Relaxed structures: Fm-3m Al(110) on I41/amd Zr9S2(110)

12 cells of Al(110) on 1 of Zr9S2(110), with [2-2-1] along [1-11]; the film is strained by +0.4% and −1.5% in the plane and +0.9% along its normal. The learned potential PET-MAD placed the film on the substrate, for up to three pairs of terminations. DFT then relaxed up to 6 Å on each side of the interface, with the rest of the substrate held and the rest of the film rigid, and the same atoms of each slab alone.

The interface (Al108S16Zr72), relaxed in r2SCAN+rVV10:
196
Lattice="11.8292 0 0 -3.7353 11.2239 0 0 0 40.32" pbc="T T F"
S 5.917 0.004 7.44
Zr 0.336 4.35 7.385
Zr 7.764 6.864 7.387
S 1.934 2.4 7.602
S 6.157 8.813 7.599
Zr 5.946 4.395 7.79
Zr 2.129 6.822 7.796
S 9.96 5.609 7.989
Zr 4.362 1.848 8.193
Zr 3.733 9.38 8.191
Zr 10.1 0.097 8.797
Zr -2.015 11.127 8.792
Zr 9.568 3.206 8.985
Zr -1.479 8.015 8.995
Zr 2.93 4.471 9.193
Zr 5.166 6.748 9.188
Zr 7.169 1.092 9.514
Zr 0.926 10.136 9.515
Zr 0.514 2.455 9.965
Zr 7.582 8.768 9.96
Zr -0.064 5.602 10.068
Zr 8.166 5.626 10.071
Zr 5.699 3.804 10.596
Zr 2.403 7.421 10.599
S -0.001 -0.001 10.809
Zr 3.826 1.429 11.044
Zr 4.272 9.798 11.045
S 8.111 3.069 11.134
S -0.009 8.159 11.134
S 4.05 5.613 11.43
Zr 9.619 1.042 11.599
Zr -1.527 10.181 11.599
Zr -1.293 3.957 12.149
Zr 9.386 7.269 12.147
Zr 1.86 4.385 12.311
Zr 6.234 6.841 12.307
Zr 6.526 1.434 12.628
Zr 1.568 9.79 12.628
Zr 0.612 1.434 13.046
Zr 7.482 9.79 13.046
Zr 7.775 4.387 13.379
Zr 0.319 6.837 13.379
Zr 4.605 3.959 13.552
Zr 3.489 7.265 13.552
Zr 3.679 1.001 14.071
Zr 4.415 10.223 14.071
S -1.868 5.612 14.261
Zr 9.738 1.508 14.566
S 2.202 3.054 14.566
S 5.892 8.17 14.566
Zr -1.644 9.716 14.566
S 5.915 0 14.872
Zr -0.212 3.807 15.052
Zr 8.307 7.417 15.051
Zr 2.304 5.628 15.629
Zr 5.79 5.598 15.629
Zr 6.379 2.481 15.759
Zr 1.715 8.745 15.76
Zr 1.16 1.048 16.053
Zr 6.934 10.177 16.054
Zr 8.765 4.605 16.512
Zr -0.67 6.621 16.511
Zr 3.57 3.155 16.852
Zr 4.525 8.071 16.852
Zr 7.659 0.006 16.99
Zr 0.435 11.22 16.991
Zr 10.171 1.824 17.486
Zr -2.076 9.402 17.485
S 4.047 5.613 17.843
S 7.736 2.595 18.028
Zr 0.323 4.053 17.961
Zr 7.771 7.173 17.962
S 0.358 8.631 18.029
S 0 0.001 18.268
Zr 6.257 4.622 18.708
Zr 1.837 6.605 18.707
Zr 5.363 1.598 19.049
Zr 2.732 9.63 19.049
Zr 2.166 1.238 19.074
Zr 5.929 9.988 19.075
Zr 9.403 4.187 19.529
Zr -1.308 7.038 19.528
Zr 3.532 3.978 20.073
Zr 4.558 7.251 20.073
Zr 8.221 1.112 20.156
Zr -0.127 10.116 20.156
Zr -0.421 1.889 20.31
Zr 8.519 9.342 20.309
Al 0.32 4.795 20.646
Al 7.78 6.433 20.648
Al 5.914 0.002 21.485
Al 3.79 1.49 21.55
Al 6.358 2.858 21.494
Al 1.737 8.37 21.493
Al 4.304 9.739 21.55
Al 5.526 5.398 21.724
Al 2.571 5.831 21.727
Al 1.463 0.264 21.821
Al 6.632 10.966 21.82
Al 9.312 2.926 22.008
Al -1.218 8.3 22.008
Al -1.865 5.612 22.117
Al 1.655 3.093 22.245
Al 6.441 8.139 22.238
Al 8.102 0.82 23.1
Al 4.215 3.646 23.096
Al 7.621 4.758 23.101
Al 0.474 6.471 23.101
Al 3.882 7.584 23.097
Al -0.01 10.409 23.1
Al -0.472 1.818 23.245
Al 8.566 9.411 23.244
Al 3.961 1.431 24.521
Al 6.484 2.473 24.455
Al 0.045 4.205 24.471
Al 2.622 5.273 24.478
Al 5.47 5.953 24.478
Al 8.046 7.025 24.471
Al 1.609 8.755 24.455
Al 4.13 9.798 24.522
Al 1.435 0.418 24.559
Al 9.297 3.209 24.602
Al -1.205 8.019 24.602
Al 6.657 10.811 24.559
Al 5.913 0.003 25.808
Al 8.494 0.953 25.94
Al 2.025 2.83 25.853
Al 4.623 3.774 25.943
Al 7.341 4.672 25.943
Al 9.959 5.614 25.885
Al 0.75 6.555 25.942
Al 3.467 7.453 25.943
Al 6.065 8.398 25.853
Al -0.403 10.275 25.939
Al -0.591 1.845 25.98
Al 8.682 9.383 25.98
Al 1.321 0.469 27.373
Al 3.967 1.405 27.373
Al 6.613 2.34 27.373
Al 9.259 3.275 27.373
Al 0.076 4.211 27.373
Al 2.722 5.146 27.373
Al 5.368 6.081 27.373
Al 8.014 7.017 27.373
Al -1.169 7.952 27.373
Al 1.477 8.887 27.373
Al 4.123 9.823 27.373
Al 6.769 10.758 27.373
Al 5.91 -0.001 28.817
Al 8.556 0.935 28.817
Al 11.202 1.87 28.817
Al 2.019 2.805 28.817
Al 4.665 3.741 28.817
Al 7.311 4.676 28.817
Al 9.957 5.612 28.817
Al 0.774 6.547 28.817
Al 3.42 7.482 28.817
Al 6.066 8.417 28.817
Al 8.712 9.353 28.817
Al -0.471 10.288 28.817
Al 1.315 0.468 30.2
Al 3.961 1.403 30.2
Al 6.607 2.338 30.2
Al 9.253 3.274 30.2
Al 0.07 4.209 30.2
Al 2.716 5.144 30.2
Al 5.362 6.08 30.2
Al 8.008 7.015 30.2
Al -1.176 7.95 30.2
Al 1.47 8.886 30.2
Al 4.116 9.821 30.2
Al 6.762 10.756 30.2
Al 8.546 0.933 31.674
Al 11.192 1.868 31.674
Al 2.009 2.804 31.674
Al 4.655 3.739 31.674
Al 7.301 4.674 31.674
Al 9.947 5.609 31.674
Al 0.763 6.545 31.674
Al 3.409 7.48 31.674
Al 6.056 8.415 31.674
Al 8.702 9.351 31.674
Al -0.482 10.286 31.674
Al 2.164 11.222 31.674
Al 1.306 0.465 33.01
Al 3.952 1.4 33.01
Al 6.598 2.336 33.01
Al 9.244 3.271 33.01
Al 0.061 4.206 33.01
Al 2.707 5.142 33.01
Al 5.353 6.077 33.01
Al 7.999 7.012 33.01
Al -1.184 7.948 33.01
Al 1.462 8.883 33.01
Al 4.108 9.818 33.01
Al 6.754 10.753 33.01

The strained slab of Fm-3m Al(110) alone (Al108), relaxed in r2SCAN+rVV10:
108
Lattice="11.8292 0 0 -3.7353 11.2239 0 0 0 25.6" pbc="T T F"
Al 1.324 0.472 7.17
Al 3.97 1.407 7.169
Al 6.616 2.343 7.17
Al 9.262 3.278 7.17
Al 0.079 4.213 7.169
Al 2.725 5.149 7.169
Al 5.371 6.084 7.169
Al 8.017 7.02 7.17
Al -1.166 7.955 7.17
Al 1.48 8.89 7.17
Al 4.126 9.826 7.17
Al 6.772 10.761 7.17
Al 5.916 0.005 8.5
Al 8.562 0.94 8.5
Al -0.621 1.876 8.5
Al 2.025 2.811 8.5
Al 4.671 3.746 8.5
Al 7.317 4.682 8.5
Al -1.867 5.617 8.5
Al 0.779 6.552 8.5
Al 3.426 7.488 8.5
Al 6.072 8.423 8.5
Al -3.112 9.358 8.5
Al -0.466 10.294 8.5
Al 1.324 0.473 9.958
Al 3.97 1.408 9.958
Al 6.616 2.343 9.958
Al 9.262 3.279 9.958
Al 0.079 4.214 9.958
Al 2.725 5.149 9.958
Al 5.371 6.085 9.958
Al 8.017 7.02 9.958
Al -1.166 7.955 9.958
Al 1.48 8.891 9.958
Al 4.126 9.826 9.958
Al 6.772 10.761 9.958
Al 5.915 0.005 11.351
Al 8.561 0.941 11.351
Al -0.622 1.876 11.351
Al 2.024 2.811 11.351
Al 4.67 3.747 11.351
Al 7.316 4.682 11.351
Al -1.867 5.617 11.351
Al 0.779 6.553 11.351
Al 3.425 7.488 11.351
Al 6.071 8.423 11.351
Al -3.112 9.359 11.351
Al -0.466 10.294 11.351
Al 1.324 0.474 12.791
Al 3.97 1.409 12.791
Al 6.616 2.344 12.791
Al 9.262 3.28 12.791
Al 0.079 4.215 12.791
Al 2.725 5.15 12.791
Al 5.371 6.086 12.791
Al 8.017 7.021 12.791
Al -1.166 7.956 12.791
Al 1.48 8.892 12.791
Al 4.125 9.827 12.791
Al 6.771 10.762 12.791
Al 5.913 0.004 14.236
Al 8.559 0.939 14.236
Al -0.624 1.875 14.236
Al 2.022 2.81 14.236
Al 4.668 3.745 14.236
Al 7.314 4.681 14.236
Al -1.869 5.616 14.236
Al 0.777 6.551 14.236
Al 3.423 7.486 14.236
Al 6.068 8.422 14.236
Al -3.115 9.357 14.236
Al -0.469 10.292 14.236
Al 1.317 0.472 15.618
Al 3.963 1.407 15.618
Al 6.609 2.343 15.618
Al 9.255 3.278 15.618
Al 0.072 4.213 15.618
Al 2.718 5.149 15.618
Al 5.364 6.084 15.618
Al 8.01 7.019 15.618
Al -1.173 7.955 15.618
Al 1.473 8.89 15.618
Al 4.119 9.825 15.618
Al 6.765 10.761 15.618
Al 5.903 0.002 17.092
Al 8.549 0.937 17.092
Al 11.195 1.872 17.092
Al 2.012 2.808 17.092
Al 4.657 3.743 17.092
Al 7.303 4.678 17.092
Al 9.95 5.614 17.092
Al 0.766 6.549 17.092
Al 3.412 7.484 17.092
Al 6.058 8.42 17.092
Al 8.704 9.355 17.092
Al -0.479 10.29 17.092
Al 1.309 0.469 18.428
Al 3.955 1.405 18.428
Al 6.601 2.34 18.428
Al 9.247 3.275 18.428
Al 0.064 4.211 18.428
Al 2.71 5.146 18.428
Al 5.356 6.081 18.428
Al 8.002 7.016 18.428
Al -1.181 7.952 18.428
Al 1.465 8.887 18.428
Al 4.111 9.822 18.428
Al 6.757 10.758 18.428

The interface (Al108S16Zr72), relaxed in r2SCAN+rVV10:
196
Lattice="11.8292 0 0 -3.7353 11.2239 0 0 0 40.32" pbc="T T F"
Zr 2.872 4.545 7.11
Zr 5.222 6.684 7.108
Zr 0.788 2.506 7.885
Zr 8.146 5.54 7.879
Zr -0.047 5.678 7.875
Zr 7.303 8.73 7.883
Zr 5.793 3.939 8.336
Zr 2.309 7.286 8.342
S 0.005 -0.001 8.479
Zr 3.639 1.947 8.744
S 8.169 2.98 8.74
S -0.072 8.242 8.732
Zr 4.461 9.274 8.731
Zr 9.534 0.797 9.201
S 4.053 5.616 9.21
Zr -1.434 10.416 9.204
Zr -1.298 3.957 9.767
Zr 9.39 7.268 9.767
Zr 1.816 4.461 10.043
Zr 6.284 6.768 10.043
Zr 1.616 9.741 10.246
Zr 6.487 1.483 10.251
Zr 0.614 1.478 10.678
Zr 7.481 9.748 10.681
Zr 7.782 4.333 11.061
Zr 0.309 6.9 11.06
Zr 4.61 3.928 11.224
Zr 3.484 7.295 11.227
Zr 3.673 0.988 11.655
Zr 4.422 10.231 11.653
S -1.867 5.613 11.905
Zr 9.727 1.482 12.134
Zr -1.633 9.743 12.133
S 2.198 3.037 12.259
S 5.897 8.187 12.259
S 2.178 11.22 12.465
Zr -0.212 3.807 12.706
Zr 8.306 7.417 12.706
Zr 2.303 5.62 13.225
Zr 5.791 5.604 13.225
Zr 6.386 2.462 13.398
Zr 1.708 8.762 13.398
Zr 1.167 1.033 13.732
Zr 6.926 10.191 13.732
Zr 8.794 4.579 14.149
Zr -0.7 6.645 14.149
Zr 3.575 3.15 14.483
Zr 4.519 8.073 14.483
Zr 4.17 0.007 14.656
Zr 3.924 11.216 14.656
Zr 10.174 1.793 15.145
Zr -2.066 9.428 15.135
S 4.028 5.603 15.389
S 7.748 2.562 15.639
Zr 0.256 4.101 15.673
Zr 7.841 7.133 15.683
S 0.373 8.657 15.669
S 8.092 11.22 15.984
Zr 6.271 4.622 16.191
Zr 1.838 6.596 16.302
Zr 5.373 1.669 16.701
Zr 2.739 9.56 16.667
Zr 2.204 1.22 16.765
Zr 5.904 9.96 16.796
Zr 9.331 4.141 17.12
Zr -1.248 7.103 17.106
Zr 4.696 7.019 17.623
Zr 3.481 4.184 17.695
Zr 8.168 1.162 17.851
Zr -0.092 9.981 17.917
Zr 11.225 1.667 18.136
Zr -3.143 9.554 18.099
Zr 0.38 4.678 18.72
S 2.153 11.13 18.695
Zr 7.687 6.625 18.779
S 1.751 2.509 18.941
S -1.879 5.65 19.047
S 6.3 8.789 19.073
Zr 6.29 4.048 19.174
Zr 4.08 1.638 19.449
Zr 3.879 9.388 19.51
Zr 1.922 7.047 19.623
Zr 9.312 3.53 20.267
Zr -1.248 7.76 20.305
Zr 6.225 11.158 20.27
Zr 1.653 0.08 20.39
Al 4.738 6.168 20.416
Zr 6.861 1.417 20.617
Al 8.077 8.821 20.946
Zr 1.175 9.872 20.85
Al -0.3 2.169 21.232
Al 4.745 3.544 21.469
Al 2.201 2.879 21.571
Al 0.086 4.989 21.579
Al 7.839 6.16 21.627
Al 3.381 7.985 22.038
Al 3.873 10.563 22.131
Al 3.917 0.891 22.166
Al 7.386 3.626 22.237
Al 2.71 5.385 22.213
Al 0.741 7.482 22.414
Al 7.876 10.928 22.468
Al 9.163 1.529 22.656
Al -1.208 9.647 22.679
Al 9.911 4.155 23.192
Al 5.687 6.932 23.178
Al -1.875 6.979 23.2
Al 6.104 1.456 23.412
Al 5.902 9.591 23.373
Al 1.641 1.1 23.507
Al 1.787 9.756 23.607
Al 5.561 4.337 23.839
Al 0.341 5.498 24.335
Al 3.634 2.682 24.545
Al 7.877 5.613 24.501
Al -0.209 2.699 24.739
Al 7.915 8.368 24.694
Al 3.492 5.61 24.774
Al 3.806 8.308 24.819
Al 4.033 11.131 24.846
Al 7.838 2.847 24.881
Al -0.099 8.275 24.895
Al -0.052 11.157 24.897
Al 7.771 11.126 24.994
Al 5.846 6.88 26.111
Al 5.713 1.376 26.186
Al 1.777 4.099 26.227
Al 9.766 4.201 26.176
Al -2.053 6.916 26.182
Al -2.046 9.742 26.243
Al 1.777 1.339 26.269
Al 9.667 1.352 26.281
Al 1.835 6.947 26.307
Al 5.848 9.673 26.257
Al 1.94 9.76 26.286
Al 5.765 4.13 26.382
Al -0.178 2.729 27.681
Al 3.765 2.729 27.681
Al 7.708 2.729 27.681
Al -0.126 5.535 27.681
Al 3.817 5.535 27.681
Al 7.76 5.535 27.681
Al -0.074 8.341 27.681
Al 3.869 8.341 27.681
Al 7.812 8.341 27.681
Al -0.022 11.147 27.681
Al 3.921 11.147 27.681
Al 7.864 11.147 27.681
Al 1.766 1.323 29.125
Al 5.709 1.323 29.125
Al 9.652 1.323 29.125
Al 1.818 4.129 29.125
Al 5.761 4.129 29.125
Al 9.704 4.129 29.125
Al -2.073 6.935 29.125
Al 1.87 6.935 29.125
Al 5.813 6.935 29.125
Al -2.021 9.741 29.125
Al 1.922 9.741 29.125
Al 5.865 9.741 29.125
Al -0.178 2.723 30.508
Al 3.765 2.723 30.508
Al 7.708 2.723 30.508
Al -0.126 5.529 30.508
Al 3.817 5.529 30.508
Al 7.76 5.529 30.508
Al -0.074 8.335 30.508
Al 3.869 8.335 30.508
Al 7.812 8.335 30.508
Al -0.022 11.14 30.508
Al 3.921 11.14 30.508
Al 7.864 11.14 30.508
Al 1.768 1.313 31.982
Al 5.71 1.313 31.982
Al 9.654 1.313 31.982
Al 1.819 4.119 31.982
Al 5.762 4.119 31.982
Al 9.706 4.119 31.982
Al -2.072 6.925 31.982
Al 1.871 6.925 31.982
Al 5.814 6.925 31.982
Al -2.02 9.731 31.982
Al 1.923 9.731 31.982
Al 5.866 9.731 31.982
Al -0.178 2.713 33.318
Al 3.765 2.713 33.318
Al 7.708 2.713 33.318
Al -0.126 5.519 33.318
Al 3.817 5.519 33.318
Al 7.76 5.519 33.318
Al -0.074 8.325 33.318
Al 3.869 8.325 33.318
Al 7.812 8.325 33.318
Al -0.022 11.132 33.318
Al 3.921 11.132 33.318
Al 7.864 11.132 33.318

The interface (Al108S16Zr72), relaxed in r2SCAN+rVV10:
196
Lattice="11.8292 0 0 -3.7353 11.2239 0 0 0 40.32" pbc="T T F"
Zr 10.127 0.195 7.347
Zr -2.023 11.031 7.347
Zr 9.738 3.088 7.512
Zr -1.637 8.139 7.508
Zr 2.969 4.521 7.843
Zr 5.12 6.718 7.849
Zr 7.193 1.231 8.045
Zr 0.889 9.996 8.037
Zr 0.535 2.426 8.597
Zr -0.156 5.579 8.566
Zr 8.25 5.641 8.569
Zr 7.568 8.802 8.591
Zr 5.785 3.94 9.086
Zr 2.307 7.283 9.081
Zr 3.834 1.518 9.279
Zr 4.268 9.699 9.284
S 0.003 0.002 9.362
S 8.183 3.123 9.578
S -0.087 8.107 9.579
S 4.048 5.616 9.947
Zr 9.573 0.997 10.094
Zr -1.478 10.228 10.101
Zr -1.302 3.965 10.608
Zr 9.397 7.26 10.605
Zr 1.829 4.419 10.737
Zr 6.271 6.801 10.738
Zr 6.515 1.472 11.018
Zr 1.584 9.751 11.013
Zr 0.643 1.442 11.521
Zr 7.448 9.781 11.517
Zr 7.757 4.375 11.857
Zr 0.337 6.85 11.857
Zr 4.615 3.941 11.98
Zr 3.478 7.285 11.978
Zr 3.679 1.001 12.515
Zr 4.415 10.223 12.515
S -1.868 5.612 12.704
Zr 9.738 1.508 13.01
S 2.202 3.054 13.01
S 5.892 8.17 13.01
Zr -1.644 9.716 13.01
S 5.915 0 13.316
Zr -0.212 3.807 13.505
Zr 8.306 7.417 13.505
Zr 2.303 5.62 14.024
Zr 5.791 5.604 14.024
Zr 6.386 2.462 14.197
Zr 1.708 8.762 14.197
Zr 1.167 1.033 14.531
Zr 6.926 10.191 14.531
Zr 8.794 4.579 14.949
Zr -0.7 6.645 14.949
Zr 3.574 3.117 15.293
Zr 4.523 8.017 15.272
Zr 4.17 0.024 15.426
Zr 7.709 0.011 15.365
Zr 10.259 1.884 16.023
Zr -2.108 9.428 16.027
S 3.966 5.571 16.179
S 7.73 2.473 16.391
S 0.389 8.743 16.422
Zr 7.803 7.118 16.729
S 0.055 0.06 16.851
Zr 6.199 4.554 16.858
Zr 0.294 4.162 16.953
Zr 1.85 6.689 17.076
Zr 2.869 9.543 17.336
Zr 6.026 9.94 17.373
Zr 5.374 1.611 17.504
Zr 2.236 1.213 17.612
Zr 9.062 4.204 17.826
Zr -1.123 7.217 17.975
Zr 3.496 4.052 18.468
Zr 4.52 7.034 18.566
Zr 0.053 10.111 18.659
Zr 8.077 1.403 18.769
S 6.772 8.041 18.953
Zr 11.068 1.319 19.11
S 1.173 3.024 19.093
Zr -3.051 9.577 19.105
S -1.03 5.084 19.225
S 2.498 10.936 19.318
Zr 6.257 4.112 19.871
Zr 8.514 6.39 19.957
Zr 1.204 5.438 20.189
Zr 5.333 9.931 20.183
Zr 2.049 8.477 20.264
Al 9.089 3.51 20.54
Al 2.114 0.397 20.553
Zr 4.81 1.365 20.574
Al -0.886 8.025 20.771
Al 3.909 5.579 21.053
Al 2.76 3.123 21.241
Al 7.783 10.936 21.536
Al 9.405 1.127 21.613
Al 7.185 8.242 21.84
Al 7.13 2.285 21.893
Al -1.082 5.263 21.908
Al 4.19 8.061 21.866
Al 0.317 10.108 22.02
Al 3.149 10.691 22.003
Al 7.46 5.1 22.176
Al 5.069 3.748 22.722
Al 1.509 7.083 22.781
Al -2.256 9.671 22.917
Al 1.362 1.393 23
Al 1.232 4.255 23.009
Al 9.262 7.013 23.049
Al 5.543 9.972 23.16
Al 5.196 1.069 23.35
Al 9.297 3.371 23.26
Al 5.467 6.455 23.337
Al -0.431 8.304 24.435
Al 3.255 2.696 24.514
Al 3.295 5.444 24.46
Al 3.501 8.283 24.503
Al 7.565 11.139 24.469
Al -0.46 2.649 24.615
Al 7.138 2.647 24.642
Al -0.677 5.505 24.552
Al 7.358 8.312 24.562
Al -0.534 11.043 24.552
Al 7.474 5.424 24.727
Al 3.495 11.062 24.663
Al 9.25 1.268 25.875
Al 5.278 4.099 25.928
Al 1.445 6.909 25.915
Al -2.457 9.681 25.931
Al 1.504 9.673 25.947
Al 1.362 1.265 26.037
Al 5.223 1.251 26.049
Al 9.318 4.015 26.042
Al 1.39 4.116 25.99
Al 5.372 6.882 26.012
Al 9.351 6.92 26.008
Al 5.468 9.706 26.012
Al -0.607 2.676 27.436
Al 3.336 2.676 27.436
Al 7.279 2.676 27.436
Al -0.555 5.482 27.436
Al 3.388 5.482 27.436
Al 7.331 5.482 27.436
Al -0.503 8.288 27.436
Al 3.44 8.288 27.436
Al 7.383 8.288 27.436
Al -0.451 11.094 27.436
Al 3.492 11.094 27.436
Al 7.435 11.094 27.436
Al 1.337 1.27 28.88
Al 5.28 1.27 28.88
Al 9.223 1.27 28.88
Al 1.389 4.076 28.88
Al 5.332 4.076 28.88
Al 9.275 4.076 28.88
Al 1.441 6.882 28.88
Al 5.384 6.882 28.88
Al 9.327 6.882 28.88
Al -2.45 9.688 28.88
Al 1.493 9.688 28.88
Al 5.436 9.688 28.88
Al -0.607 2.67 30.263
Al 3.336 2.67 30.263
Al 7.279 2.67 30.263
Al -0.555 5.476 30.263
Al 3.388 5.476 30.263
Al 7.331 5.476 30.263
Al -0.503 8.282 30.263
Al 3.44 8.282 30.263
Al 7.383 8.282 30.263
Al -0.451 11.088 30.263
Al 3.492 11.088 30.263
Al 7.435 11.088 30.263
Al 1.338 1.26 31.737
Al 5.282 1.26 31.737
Al 9.225 1.26 31.737
Al 1.391 4.066 31.737
Al 5.334 4.066 31.737
Al 9.277 4.066 31.737
Al 1.442 6.872 31.737
Al 5.386 6.872 31.737
Al 9.329 6.872 31.737
Al -2.449 9.678 31.737
Al 1.494 9.678 31.737
Al 5.437 9.678 31.737
Al -0.607 2.661 33.073
Al 3.337 2.661 33.073
Al 7.279 2.661 33.073
Al -0.555 5.467 33.073
Al 3.388 5.467 33.073
Al 7.331 5.467 33.073
Al -0.503 8.273 33.073
Al 3.44 8.273 33.073
Al 7.383 8.273 33.073
Al -0.451 11.079 33.073
Al 3.492 11.079 33.073
Al 7.435 11.079 33.073
